Relaxed crystal structures

RbCuFeF6 (P1), relaxed in r2SCAN:
{"group": "P1", "cell": {"a": 7.019, "b": 7.26, "c": 7.269, "alpha": 93.29, "beta": 117.06, "gamma": 116.98}, "sites": [["Rb", "1a", 0, 0, 0], ["Rb", "1a", 0.4948, 0.2971, 0.6974], ["Cu", "1a", 0.1703, 0.6035, 0.3121], ["Cu", "1a", 0.6737, 0.6038, 0.3129], ["Fe", "1a", 0.1715, 0.6029, 0.8119], ["Fe", "1a", 0.6727, 0.1015, 0.3134], ["F", "1a", 0.0513, 0.5233, 0.0069], ["F", "1a", 0.2844, 0.6769, 0.6149], ["F", "1a", 0.4091, 0.5231, 0.9502], ["F", "1a", 0.4172, 0.9077, 0.0061], ["F", "1a", 0.4183, 0.9652, 0.3784], ["F", "1a", 0.4185, 0.5323, 0.3766], ["F", "1a", 0.5495, 0.2964, 0.2312], ["F", "1a", 0.7896, 0.9079, 0.3914], ["F", "1a", 0.9134, 0.2958, 0.6185], ["F", "1a", 0.9148, 0.2427, 0.2386], ["F", "1a", 0.9171, 0.6719, 0.2357], ["F", "1a", 0.9186, 0.6702, 0.676]]}

RbCu2F6 (I41/amd), relaxed in r2SCAN:
{"group": "I4_1/amd", "origin": 2, "cell": {"a": 7.247, "c": 9.884}, "sites": [["Rb", "4a", 0, 0.75, 0.125], ["Cu", "8d", 0, 0, 0.5], ["F", "8e", 0, 0.25, 0.1735], ["F", "16g", 0.3084, 0.5584, 0.875]]}

RbAgCuF6 (C2/c), relaxed in r2SCAN:
{"group": "C2/c", "cell": {"a": 10.155, "b": 10.066, "c": 7.396, "beta": 133.18}, "sites": [["Rb", "4e", 0, 0.34, 0.25], ["Ag", "4c", 0.25, 0.25, 0], ["Cu", "4a", 0, 0, 0], ["F", "4e", 0, 0.6579, 0.25], ["F", "4e", 0, 0.9751, 0.25], ["F", "8f", 0.1768, 0.1365, 0.1741], ["F", "8f", 0.1797, 0.128, 0.6493]]}

RbCuNiF6 (Imma), relaxed in r2SCAN:
{"group": "Imma", "cell": {"a": 7.058, "b": 7.177, "c": 10.108}, "sites": [["Rb", "4e", 0, 0.25, 0.622], ["Cu", "4a", 0, 0, 0], ["Ni", "4c", 0.25, 0.25, 0.25], ["F", "4e", 0, 0.25, 0.322], ["F", "4e", 0, 0.25, 0.9294], ["F", "16j", 0.1946, 0.0536, 0.1243]]}

RbCu2F5 (C2/c), relaxed in r2SCAN:
{"group": "C2/c", "cell": {"a": 9.006, "b": 10.407, "c": 6.336, "beta": 128.42}, "sites": [["Rb", "4e", 0, 0.3731, 0.25], ["Cu", "4a", 0, 0, 0], ["Cu", "4c", 0.25, 0.25, 0], ["F", "4e", 0, 0.6792, 0.25], ["F", "8f", 0.148, 0.1419, 0.1973], ["F", "8f", 0.1965, 0.1037, 0.781]]}

RbCuCoF6 (Cc), relaxed in r2SCAN:
{"group": "Ia", "cell": {"a": 6.983, "b": 10.337, "c": 7.383, "beta": 88.54}, "sites": [["Rb", "4a", 0.278, 0.6316, 0.03], ["Cu", "4a", 0.0175, -0.0002, 0.0194], ["Co", "4a", 0.2673, 0.2502, 0.27], ["F", "4a", 0.2674, 0.9256, 0.0182], ["F", "4a", 0.2656, 0.3135, 0.0193], ["F", "4a", 0.0847, 0.1087, 0.8198], ["F", "4a", 0.9485, 0.8902, 0.2166], ["F", "4a", 0.0587, 0.1465, 0.2292], ["F", "4a", 0.9739, 0.8552, 0.8082]]}

RbCuCoF6 (C2/c), relaxed in r2SCAN:
{"group": "C2/c", "cell": {"a": 10.052, "b": 10.326, "c": 6.998, "beta": 132.88}, "sites": [["Rb", "4e", 0, 0.3682, 0.25], ["Cu", "4a", 0, 0, 0], ["Co", "4c", 0.25, 0.25, 0], ["F", "4e", 0, 0.0727, 0.25], ["F", "4e", 0, 0.6849, 0.25], ["F", "8f", 0.1973, 0.1108, 0.1309], ["F", "8f", 0.2089, 0.1445, 0.7524]]}
